Relaxed structures from a DFT study of interstitial Zn at the As core of the 90° Shockley partial in GaAs (F-43m)

They can include metastable forms and reference structures, such as a clean host or a free molecule. Learned potentials proposed many of the starting structures, and made any amorphous part.

The defect in the dipole's cell (As288Ga288Zn, charge -3, net moment 1 μB), relaxed in r2SCAN:
577
Lattice="19.6274 -19.6999 0.0151 21.968 19.6999 -0.0305 0 0 16.0337" pbc="T T T"
As 20.442 -16.824 0.018
Ga 22.727 -15.988 0.015
As 15.674 -13.536 0.008
As 22.625 -13.532 0.008
Ga 17.994 -12.714 0.011
As 10.975 -10.292 0.015
As 17.965 -10.255 0.007
Ga 20.285 -9.434 0.004
As 20.32 -6.979 0.006
Ga 15.695 -6.152 0
Ga 29.501 -6.19 -0.001
Ga 8.601 -6.125 0.011
Ga 22.639 -6.147 0
As 8.513 -3.665 0.015
As 22.752 -3.695 0.005
Ga 31.835 -3.079 0.037
Ga 3.839 -2.865 0.013
Ga 18.181 -2.878 0.002
As 18.51 -0.433 0.002
As 38.258 -0.445 0.005
Ga 1.198 0.424 0.036
Ga 20.833 0.413 -0.005
As 35.445 2.825 -0.012
As 21.121 2.864 -0.006
Ga 23.456 3.697 -0.012
Ga 37.752 3.708 -0.014
Ga 16.631 3.751 -0.005
As 16.705 6.184 -0.012
As 23.572 6.157 -0.011
Ga 32.925 6.901 -0.012
Ga 19 6.987 -0.012
Ga 25.902 6.978 -0.013
As 19.028 9.43 -0.017
As 25.943 9.44 -0.015
Ga 21.325 10.257 -0.018
Ga 28.27 10.259 -0.017
As 28.251 12.725 -0.02
Ga 23.599 13.54 -0.02
As 23.507 15.994 -0.024
Ga 18.876 16.788 -0.024
As 3.518 -0.411 0.087
Ga 7.924 0.403 0.054
As 32.322 -0.686 0.299
Ga 13.873 0.623 0.273
Ga 11.636 0.617 1.309
As 34.533 -0.653 1.543
Ga 12.175 -6.065 1.941
As 12.238 -3.579 1.851
Ga 35.089 -3.037 1.905
As 28.649 -0.43 1.946
Ga 39.389 0.459 1.943
As 10.96 2.939 1.895
Ga 8.702 7.031 1.942
As 16.985 -16.812 2.019
Ga 19.291 -15.984 2.024
As 19.168 -13.532 2.015
As 26.046 -13.494 1.987
Ga 14.447 -12.779 2.014
Ga 21.474 -12.709 2.012
As 14.454 -10.288 2.008
As 21.439 -10.256 2.008
As 28.302 -10.241 1.983
Ga 16.787 -9.45 2.014
Ga 30.608 -9.476 1.994
Ga 9.813 -9.414 2.017
Ga 23.742 -9.418 2.006
As 30.594 -7.053 2.002
As 16.831 -6.979 2.019
As 23.77 -6.97 2.004
As 9.829 -6.916 2.01
Ga 32.909 -6.35 2.017
Ga 19.169 -6.161 2.012
Ga 26.078 -6.145 1.996
As 32.873 -3.951 2.039
As 5.045 -3.671 2.025
As 19.292 -3.702 2.021
As 26.17 -3.696 1.997
Ga 21.632 -2.863 2.009
Ga 28.484 -2.887 2.003
Ga 14.677 -2.818 1.98
As 21.91 -0.413 2.018
Ga 30.952 0.344 2.022
Ga 17.482 0.402 2.03
Ga 24.255 0.425 1.993
As 31.643 2.746 2.022
As 4.245 2.876 2.004
As 17.703 2.86 1.997
As 24.595 2.873 1.992
Ga 34.114 3.473 1.985
Ga 20.007 3.692 2.002
Ga 26.969 3.675 1.974
Ga 6.495 3.765 1.962
Ga 13.203 3.828 1.964
As 34.089 6.007 2
As 20.121 6.148 1.994
As 27.063 6.147 1.986
As 13.265 6.247 1.989
Ga 29.415 6.942 1.979
Ga 15.573 6.986 1.992
Ga 22.432 6.98 1.994
As 15.585 9.417 1.988
As 22.474 9.439 1.99
As 29.452 9.431 1.981
Ga 17.876 10.235 1.986
Ga 24.788 10.269 1.99
As 17.851 12.677 1.974
As 24.772 12.73 1.988
Ga 20.136 13.509 1.978
Ga 27.089 13.567 1.99
As 20.05 15.96 1.968
Ga 22.321 16.811 1.975
As 22.049 19.274 1.982
Ga 7.362 -2.792 2.063
As 15.194 -0.406 2.058
Ga 4.692 0.43 2.077
As 7.068 -0.335 2.206
As 11.75 -0.365 3.632
Zn 33.937 -0.141 3.81
Ga 11.192 -2.756 3.911
Ga 9.855 3.816 3.925
As 9.846 6.247 3.937
As 20.446 -16.824 4.028
Ga 22.736 -15.989 4.026
As 15.66 -13.56 4.021
As 22.622 -13.536 4.016
Ga 17.987 -12.731 4.021
Ga 24.912 -12.702 4.007
As 10.972 -10.295 4.017
As 17.961 -10.272 4.014
As 24.873 -10.254 4.007
Ga 13.289 -9.416 4.004
Ga 20.282 -9.444 4.012
Ga 27.169 -9.436 3.994
As 20.322 -6.988 4.011
As 27.171 -7 4.003
As 13.316 -6.921 3.981
Ga 29.473 -6.226 4.008
Ga 15.67 -6.125 4.021
Ga 22.638 -6.147 4.008
Ga 8.678 -6.015 4.02
As 29.492 -3.799 4.018
As 15.765 -3.657 4.032
As 22.757 -3.695 4.008
As 36.253 -3.749 3.95
As 8.709 -3.504 4.029
Ga 31.783 -3.066 4.031
Ga 3.807 -2.877 4.018
Ga 18.146 -2.862 4.022
Ga 25.078 -2.858 4.006
As 38.428 -0.476 3.96
As 3.483 -0.42 4.023
As 25.339 -0.408 4.007
Ga 1.169 0.424 4.013
Ga 14.046 0.394 4.045
Ga 20.816 0.413 4.042
Ga 27.671 0.418 4.011
As 35.421 2.76 4.035
As 14.274 2.871 3.952
As 21.13 2.864 4.006
As 28.084 2.859 4.005
As 7.574 3.005 3.991
Ga 30.486 3.629 4.026
Ga 16.573 3.676 3.994
Ga 23.465 3.701 4
Ga 37.749 3.685 3.999
As 16.68 6.129 3.992
As 30.557 6.11 4
As 23.583 6.163 3.996
Ga 32.913 6.9 3.998
Ga 12.137 7.035 3.993
Ga 18.979 6.958 3.997
Ga 25.916 6.988 3.992
As 19.014 9.412 3.991
As 12.132 9.458 3.992
As 25.965 9.459 3.99
Ga 14.449 10.202 4
Ga 21.313 10.245 3.993
Ga 28.298 10.296 3.986
As 14.436 12.623 4.008
As 21.285 12.7 3.99
As 28.311 12.781 3.987
Ga 16.699 13.499 3.967
Ga 23.584 13.528 3.989
As 23.482 15.983 3.986
Ga 18.901 16.748 3.98
As 31.705 -0.644 4.063
As 18.477 -0.416 4.085
Ga 8.092 0.62 4.292
Ga 36.313 0.472 4.484
Ga 10.322 0.61 5.332
As 10.94 2.936 5.905
As 16.966 -16.851 6.039
Ga 19.272 -16.004 6.034
As 19.159 -13.547 6.027
As 26.046 -13.491 6.024
Ga 14.437 -12.782 6.024
Ga 21.467 -12.719 6.022
As 14.452 -10.292 6.004
As 21.432 -10.262 6.018
As 28.312 -10.238 5.994
Ga 16.786 -9.459 6.016
Ga 9.812 -9.416 6.02
Ga 23.735 -9.421 6.008
Ga 30.615 -9.447 6.009
As 16.837 -6.992 6.01
As 23.764 -6.971 6.014
As 30.612 -7.022 6.011
As 9.828 -6.919 6.022
Ga 32.916 -6.255 6.013
Ga 19.173 -6.168 6.014
Ga 12.171 -6.067 6.004
Ga 26.072 -6.146 6.01
As 32.913 -3.841 6.03
As 5.018 -3.703 6.012
As 19.301 -3.712 6.011
As 26.16 -3.697 6.017
As 12.226 -3.577 6.003
Ga 35.177 -2.976 5.998
Ga 21.64 -2.872 6.015
Ga 28.468 -2.878 6.03
Ga 7.32 -2.815 6.012
As 21.942 -0.424 6.024
Ga 24.26 0.429 6.018
As 31.629 2.739 6.022
As 4.239 2.881 6.019
As 17.68 2.857 6.009
As 24.587 2.878 6.012
Ga 34.078 3.494 6.033
Ga 13.229 3.727 5.967
Ga 19.999 3.68 6.007
Ga 26.947 3.696 6.016
Ga 6.5 3.768 6.02
As 34.077 6.021 6.001
As 20.117 6.141 6.002
As 13.254 6.176 5.983
As 27.056 6.162 6.005
Ga 8.71 7.025 5.958
Ga 15.559 6.955 5.995
Ga 22.431 6.97 6.002
Ga 29.402 6.969 6.003
As 15.585 9.389 5.996
As 22.471 9.429 5.997
As 29.446 9.448 5.997
Ga 17.87 10.238 5.989
Ga 24.785 10.254 5.996
As 17.842 12.687 5.981
As 24.761 12.713 5.991
Ga 20.131 13.516 5.997
Ga 27.075 13.543 5.987
As 20.041 15.969 6.004
Ga 22.321 16.814 5.996
As 22.092 19.279 6.021
Ga 14.632 -2.789 6.058
As 34.859 -0.561 6.066
As 6.775 -0.402 6.091
As 28.682 -0.427 6.054
Ga 4.502 0.419 6.059
Ga 17.299 0.412 6.082
Ga 39.388 0.398 6.056
As 14.908 -0.336 6.202
Ga 31.038 0.289 6.178
As 10.209 -0.388 7.633
Ga 10.819 -2.779 7.91
Ga 9.87 3.786 7.925
As 20.442 -16.829 8.041
Ga 22.726 -15.99 8.034
As 15.655 -13.564 8.028
As 22.624 -13.534 8.026
Ga 17.977 -12.728 8.029
Ga 24.904 -12.666 8.015
As 10.97 -10.287 8.027
As 17.957 -10.266 8.025
As 24.875 -10.227 8.014
Ga 13.298 -9.443 8.01
Ga 20.278 -9.441 8.022
Ga 27.177 -9.417 7.997
As 13.347 -6.963 7.987
As 20.315 -6.984 8.024
As 27.194 -6.979 8.008
Ga 15.694 -6.154 8.016
Ga 29.498 -6.186 8.014
Ga 8.6 -6.125 8.027
Ga 22.634 -6.15 8.022
As 29.552 -3.756 8.014
As 36.261 -3.792 8.022
As 8.512 -3.665 8.032
As 15.822 -3.696 8.012
As 22.747 -3.696 8.028
Ga 3.835 -2.869 8.033
Ga 18.182 -2.879 8.021
Ga 25.069 -2.86 8.028
Ga 31.829 -2.92 8.026
As 32.281 -0.553 8.039
As 18.516 -0.434 8.022
As 25.309 -0.408 8.044
As 38.214 -0.441 8.017
Ga 20.84 0.412 8.022
As 35.391 2.794 8.022
As 7.63 2.885 7.999
As 21.124 2.863 8.016
As 28.085 2.858 8.024
As 14.351 3.004 8.004
Ga 30.494 3.639 8.024
Ga 23.459 3.695 8.023
Ga 37.712 3.672 8.007
Ga 16.634 3.75 8.012
As 30.555 6.119 8.011
As 9.838 6.221 7.957
As 16.707 6.183 8.006
As 23.574 6.155 8.012
Ga 32.911 6.909 8.007
Ga 12.134 7.006 7.983
Ga 19 6.992 8.002
Ga 25.906 6.973 8.017
As 12.129 9.437 7.99
As 19.025 9.439 7.996
As 25.943 9.436 8.007
Ga 14.441 10.198 7.992
Ga 21.325 10.258 8.001
Ga 28.27 10.256 8.009
As 14.427 12.619 7.989
As 21.296 12.709 8
As 28.251 12.722 8
Ga 16.699 13.475 7.997
Ga 23.597 13.537 7.999
As 23.503 15.99 7.999
Ga 18.871 16.802 8.004
As 3.517 -0.414 8.112
Ga 1.196 0.42 8.079
Ga 7.923 0.402 8.073
Ga 27.631 0.418 8.059
Ga 35.84 0.359 8.136
Ga 13.874 0.623 8.288
Ga 11.637 0.617 9.323
As 12.238 -3.578 9.867
Ga 31.08 0.291 9.94
As 10.961 2.939 9.912
As 16.97 -16.837 10.033
Ga 19.269 -15.994 10.037
As 19.163 -13.539 10.029
As 26.048 -13.491 10.004
Ga 14.444 -12.774 10.034
Ga 21.468 -12.712 10.026
As 14.456 -10.284 10.022
As 21.438 -10.257 10.024
As 28.307 -10.233 9.998
Ga 30.613 -9.461 10.009
Ga 9.812 -9.411 10.035
Ga 16.787 -9.447 10.031
Ga 23.742 -9.417 10.022
As 16.832 -6.977 10.036
As 23.775 -6.969 10.023
As 30.608 -7.037 10.013
As 9.829 -6.913 10.025
Ga 32.915 -6.293 10.005
Ga 19.169 -6.159 10.031
Ga 12.175 -6.064 9.956
Ga 26.084 -6.14 10.016
As 32.898 -3.898 9.995
As 5.044 -3.671 10.044
As 19.293 -3.701 10.04
As 26.182 -3.693 10.023
Ga 21.632 -2.862 10.036
Ga 28.5 -2.878 10.018
Ga 35.119 -2.947 10.022
Ga 14.677 -2.818 9.995
As 28.733 -0.431 10.045
Ga 17.48 0.403 10.047
Ga 39.331 0.409 10.002
As 31.659 2.741 10.005
As 4.246 2.876 10.022
As 17.703 2.86 10.015
As 24.596 2.873 10.032
Ga 34.102 3.512 10.024
Ga 20.006 3.693 10.021
Ga 26.972 3.677 10.05
Ga 6.495 3.768 9.979
Ga 13.204 3.829 9.98
As 34.083 6.035 10.008
As 20.121 6.15 10.008
As 27.064 6.149 10.025
As 13.265 6.248 10.007
Ga 29.417 6.942 10.035
Ga 8.704 7.037 9.958
Ga 15.573 6.988 10.009
Ga 22.432 6.981 10.015
As 15.584 9.419 10.005
As 22.474 9.44 10.008
As 29.453 9.431 10.015
Ga 17.876 10.237 10.005
Ga 24.788 10.27 10.01
As 17.848 12.677 10.002
As 24.771 12.731 10.007
Ga 20.128 13.521 10
Ga 27.088 13.567 10.01
As 20.038 15.97 9.999
Ga 22.31 16.812 9.998
As 22.019 19.27 10.008
Ga 7.361 -2.793 10.081
As 34.668 -0.555 10.088
As 15.193 -0.406 10.073
As 21.908 -0.412 10.055
Ga 4.691 0.43 10.1
Ga 24.254 0.424 10.067
As 7.067 -0.335 10.225
As 11.749 -0.365 11.646
As 32.267 -0.652 11.821
Ga 11.192 -2.756 11.927
Ga 35.935 0.339 11.936
Ga 9.855 3.818 11.941
As 20.44 -16.823 12.04
Ga 22.731 -15.987 12.04
As 15.673 -13.555 12.03
As 22.623 -13.533 12.03
Ga 17.989 -12.724 12.032
Ga 24.914 -12.696 12.022
As 10.974 -10.282 12.035
As 17.968 -10.264 12.029
As 24.88 -10.247 12.022
Ga 13.294 -9.407 12.017
Ga 20.286 -9.439 12.028
Ga 27.178 -9.423 12.008
As 20.328 -6.983 12.028
As 27.194 -6.986 12.017
As 13.317 -6.914 11.997
Ga 29.497 -6.19 12.015
Ga 15.671 -6.121 12.037
Ga 22.645 -6.143 12.026
Ga 8.679 -6.016 12.038
As 29.528 -3.762 12.033
As 36.261 -3.776 12.015
As 15.764 -3.653 12.048
As 22.768 -3.692 12.028
As 8.71 -3.505 12.046
Ga 31.83 -3.019 11.993
Ga 3.804 -2.874 12.035
Ga 18.144 -2.859 12.039
Ga 25.091 -2.851 12.034
As 3.472 -0.417 12.04
As 25.403 -0.411 12.046
As 38.272 -0.435 12.011
Ga 1.152 0.421 12.031
As 28.133 2.82 12.048
As 35.427 2.794 12.005
As 14.272 2.87 11.969
As 21.126 2.867 12.027
As 7.575 3.006 12.008
Ga 30.556 3.555 12.041
Ga 16.57 3.677 12.011
Ga 23.461 3.705 12.03
Ga 37.725 3.682 11.999
As 16.678 6.13 12.009
As 30.586 6.066 12.038
As 9.846 6.249 11.953
As 23.581 6.167 12.018
Ga 32.923 6.917 12.01
Ga 12.136 7.038 12.008
Ga 18.978 6.955 12.012
Ga 25.913 6.995 12.019
As 19.015 9.405 12.004
As 12.131 9.462 12.007
As 25.965 9.464 12.012
Ga 14.443 10.218 12.01
Ga 21.311 10.247 12.01
Ga 28.299 10.3 12.011
As 14.427 12.64 12.006
As 21.285 12.702 12.005
As 28.311 12.784 12.007
Ga 16.7 13.489 12.006
Ga 23.582 13.533 12.006
As 23.481 15.987 12.004
Ga 18.879 16.806 11.999
As 18.467 -0.414 12.104
Ga 14.043 0.394 12.061
Ga 20.801 0.417 12.066
Ga 27.792 0.35 12.151
Ga 8.094 0.621 12.308
Ga 10.324 0.611 13.347
As 10.94 2.937 13.922
As 16.965 -16.832 14.043
Ga 19.269 -15.997 14.045
As 19.163 -13.539 14.04
As 26.046 -13.489 14.039
Ga 14.484 -12.731 14.029
Ga 21.469 -12.714 14.037
As 14.473 -10.256 14.019
As 21.437 -10.258 14.033
As 28.313 -10.235 14.01
Ga 9.814 -9.418 14.04
Ga 16.803 -9.437 14.03
Ga 23.74 -9.417 14.023
Ga 30.615 -9.442 14.023
As 16.846 -6.976 14.026
As 23.774 -6.968 14.029
As 30.613 -7.015 14.025
As 9.829 -6.92 14.042
Ga 32.919 -6.261 14.024
Ga 19.18 -6.159 14.029
Ga 12.171 -6.067 14.022
Ga 26.084 -6.141 14.022
As 32.896 -3.843 14.024
As 5.019 -3.698 14.027
As 19.305 -3.706 14.027
As 26.188 -3.699 14.03
As 12.224 -3.577 14.02
Ga 21.643 -2.868 14.028
Ga 35.119 -2.91 13.996
Ga 7.322 -2.814 14.028
Ga 28.478 -2.802 14.022
As 34.921 -0.451 13.957
As 21.942 -0.42 14.036
Ga 32.508 0.317 14.039
Ga 24.265 0.422 14.02
Ga 39.34 0.415 14.023
As 31.867 2.747 14.038
As 4.238 2.884 14.032
As 17.675 2.857 14.026
As 24.603 2.875 14.026
Ga 34.201 3.623 14.007
Ga 13.228 3.727 13.983
Ga 19.992 3.682 14.023
Ga 26.975 3.692 14.023
Ga 6.499 3.771 14.035
As 20.113 6.141 14.018
As 34.136 6.105 14.013
As 13.252 6.176 13.998
As 27.064 6.16 14.02
Ga 8.71 7.027 13.973
Ga 15.555 6.959 14.01
Ga 22.425 6.974 14.018
Ga 29.416 6.952 14.016
As 15.58 9.395 14.008
As 22.469 9.432 14.012
As 29.452 9.437 14.015
Ga 17.875 10.217 14.007
Ga 24.782 10.261 14.012
As 17.855 12.657 13.995
As 24.761 12.718 14.007
Ga 20.131 13.523 14.009
Ga 27.075 13.548 14.003
As 20.041 15.977 14.005
Ga 22.317 16.823 14.012
As 22.054 19.286 14.031
Ga 14.63 -2.789 14.076
As 29.073 -0.456 14.051
As 6.777 -0.401 14.105
Ga 4.504 0.421 14.07
Ga 17.289 0.413 14.1
As 14.901 -0.336 14.219
As 10.21 -0.388 15.65
Ga 10.819 -2.779 15.928
Ga 27.71 0.355 15.881
Ga 35.965 0.41 15.919
Ga 9.869 3.786 15.941
Ga 24.905 -12.666 16.032
As 24.876 -10.226 16.03
Ga 13.302 -9.44 16.028
Ga 27.179 -9.418 16.014
As 13.348 -6.962 16.005
As 27.196 -6.98 16.026
As 29.523 -3.756 16.023
As 36.266 -3.81 15.969
As 15.821 -3.695 16.029
Ga 25.074 -2.856 16.021
As 25.35 -0.412 16.017
As 28.121 2.819 16.006
As 7.629 2.886 16.015
As 14.349 3.004 16.021
Ga 30.545 3.568 16.004
As 30.58 6.072 16.007
As 9.838 6.22 15.973
Ga 12.134 7.006 15.999
As 12.128 9.437 16.005
Ga 14.439 10.198 16.009
As 14.424 12.622 16.01
As 21.3 12.709 16.009
Ga 16.705 13.455 15.991
